Relaxed structures: GeS on ZrSeS

In the stack, the two sheets are strained by up to about 3% to share a cell.

The stack (Ge24S40Se16Zr16), relaxed in r2SCAN+rVV10:
96
Lattice="9.8693 0 0 -2.5396 19.6795 0 0 0 22.8204" pbc="T T F"
Se 7.763 0.407 7.004
Se 1.427 1.636 7.017
Se 4.97 2.861 7.002
Se 8.517 4.095 7.005
Se 2.183 5.327 7.014
Se 5.73 6.555 6.996
Se -0.597 7.791 7.008
Se 2.938 9.017 7.008
Se 6.49 10.254 6.998
Se 0.152 11.485 7.011
Se 3.701 12.71 7.002
Se 7.245 13.945 7.01
Se 0.907 15.17 7.014
Se 4.461 16.399 7.001
Se -1.867 17.632 7.016
Se 1.666 18.852 7.01
Zr 9.866 0.002 8.638
Zr 3.54 1.226 8.624
Zr 7.083 2.46 8.615
Zr 0.749 3.69 8.633
Zr 4.301 4.918 8.612
Zr 7.838 6.154 8.612
Zr 1.51 7.381 8.629
Zr 5.06 8.614 8.607
Zr 8.593 9.845 8.621
Zr 2.267 11.074 8.614
Zr 5.815 12.304 8.621
Zr -0.523 13.536 8.637
Zr 3.028 14.762 8.61
Zr 6.569 15.996 8.629
Zr 0.24 17.22 8.636
Zr 3.787 18.451 8.61
S 5.661 0.818 10.003
S 9.197 2.058 10.016
S 2.88 3.284 10.007
S 6.418 4.507 9.997
S 0.084 5.748 10.014
S 3.641 6.978 9.998
S 7.167 8.202 10
S 0.845 9.441 10.011
S 4.391 10.667 9.996
S 7.922 11.896 10.017
S 1.604 13.127 10.007
S 5.144 14.36 10.003
S -1.184 15.586 10.027
S 2.366 16.813 10.006
S 5.897 18.048 10.009
S -0.417 19.271 10.024
Ge 0.63 0.043 13.2
Ge 6.164 1.695 13.226
Ge 1.839 3.328 13.215
Ge 7.415 4.972 13.235
Ge 3.051 6.604 13.233
Ge 8.657 8.241 13.227
Ge 4.273 9.876 13.236
Ge 0.005 11.513 13.213
Ge 5.503 13.153 13.222
Ge 1.199 14.797 13.2
Ge 6.74 16.435 13.203
Ge 2.403 18.087 13.208
S 2.762 1.122 13.477
S 8.307 2.759 13.501
S 3.979 4.399 13.478
S -0.324 6.035 13.55
S 5.196 7.667 13.477
S 6.416 10.937 13.477
S 2.12 12.593 13.523
S 7.645 14.221 13.479
S 3.326 15.877 13.478
S -0.997 17.513 13.475
S 4.54 19.163 13.47
S 0.905 9.31 13.557
S -0.013 0.294 15.515
S 5.528 1.934 15.537
S 1.211 3.574 15.54
S 6.747 5.212 15.539
S 7.971 8.493 15.524
S -0.675 11.773 15.509
S 4.877 13.416 15.536
S 0.549 15.055 15.506
S 6.096 16.694 15.513
S 1.77 18.336 15.52
S 2.435 6.856 15.564
S 3.656 10.136 15.561
Ge 3.399 0.862 15.794
Ge 8.957 2.499 15.811
Ge 4.618 4.143 15.795
Ge 5.842 7.422 15.794
Ge 7.067 10.7 15.789
Ge 2.752 12.342 15.839
Ge -1.577 13.979 15.788
Ge 3.967 15.623 15.792
Ge -0.356 17.26 15.789
Ge 5.19 18.901 15.785
Ge 0.314 5.778 15.861
Ge 1.534 9.06 15.867
